Relaxed point defects in MgAlIr2 (Fm-3m)

Each is one defect in a periodic cell, named by the atoms that it adds and removes. Nearby atoms may have rearranged, and its site needn't be the most stable one. Unless it was free, the lattice is the bulk crystal's, which may come from another functional.

One Mg vacancy (Al16Ir32Mg15), relaxed in r2SCAN:
63
Lattice="-6.0577 6.0577 -6.0577 6.0577 6.0577 -6.0577 6.0577 -6.0577 -6.0577" pbc="T T T"
Ir 4.541 4.541 -13.627
Mg 3.013 3.013 -12.115
Al 6.058 3.029 -12.115
Al 3.029 6.058 -12.115
Ir 1.464 1.464 -10.651
Ir 4.546 1.517 -10.598
Ir 7.57 1.517 -10.598
Ir 1.517 4.546 -10.598
Ir 4.541 4.541 -10.603
Ir 1.517 7.57 -10.598
Al 0 0 -9.089
Mg 3.013 0 -9.102
Al 6.058 0 -9.086
Mg 9.102 0 -9.102
Mg 0 3.013 -9.102
Al 3.029 3.029 -9.086
Mg 6.058 3.045 -9.071
Al 0 6.058 -9.086
Mg 3.045 6.058 -9.071
Mg 0 9.102 -9.102
Ir 1.517 -1.517 -7.57
Ir 4.541 -1.512 -7.575
Ir 7.575 -1.512 -7.575
Ir -1.517 1.517 -7.57
Ir 1.517 1.517 -7.57
Ir 4.541 1.512 -7.575
Ir 7.575 1.512 -7.575
Ir -1.512 4.541 -7.575
Ir 1.512 4.541 -7.575
Ir -1.512 7.575 -7.575
Ir 1.512 7.575 -7.575
Ir 4.593 4.593 -7.522
Mg 3.045 -3.045 -6.058
Al 6.058 -3.032 -6.058
Mg 0 0 -6.058
Al 3.029 0 -6.058
Mg 6.058 0 -6.058
Mg -3.045 3.045 -6.058
Al 0 3.029 -6.058
Mg 3.045 3.045 -6.058
Al 6.058 3.032 -6.058
Al -3.032 6.058 -6.058
Mg 0 6.058 -6.058
Al 3.032 6.058 -6.058
Ir 4.593 -4.593 -4.593
Ir -4.593 4.593 -4.593
Ir 4.593 4.593 -4.593
Ir 1.517 -1.517 -4.546
Ir 4.541 -1.512 -4.541
Ir -1.517 1.517 -4.546
Ir 1.517 1.517 -4.546
Ir 4.541 1.512 -4.541
Ir -1.512 4.541 -4.541
Ir 1.512 4.541 -4.541
Al 3.029 -3.029 -3.029
Al 0 0 -3.026
Mg 3.013 0 -3.013
Al -3.029 3.029 -3.029
Mg 0 3.013 -3.013
Al 3.029 3.029 -3.029
Ir 1.464 -1.464 -1.464
Ir -1.464 1.464 -1.464
Ir 1.464 1.464 -1.464
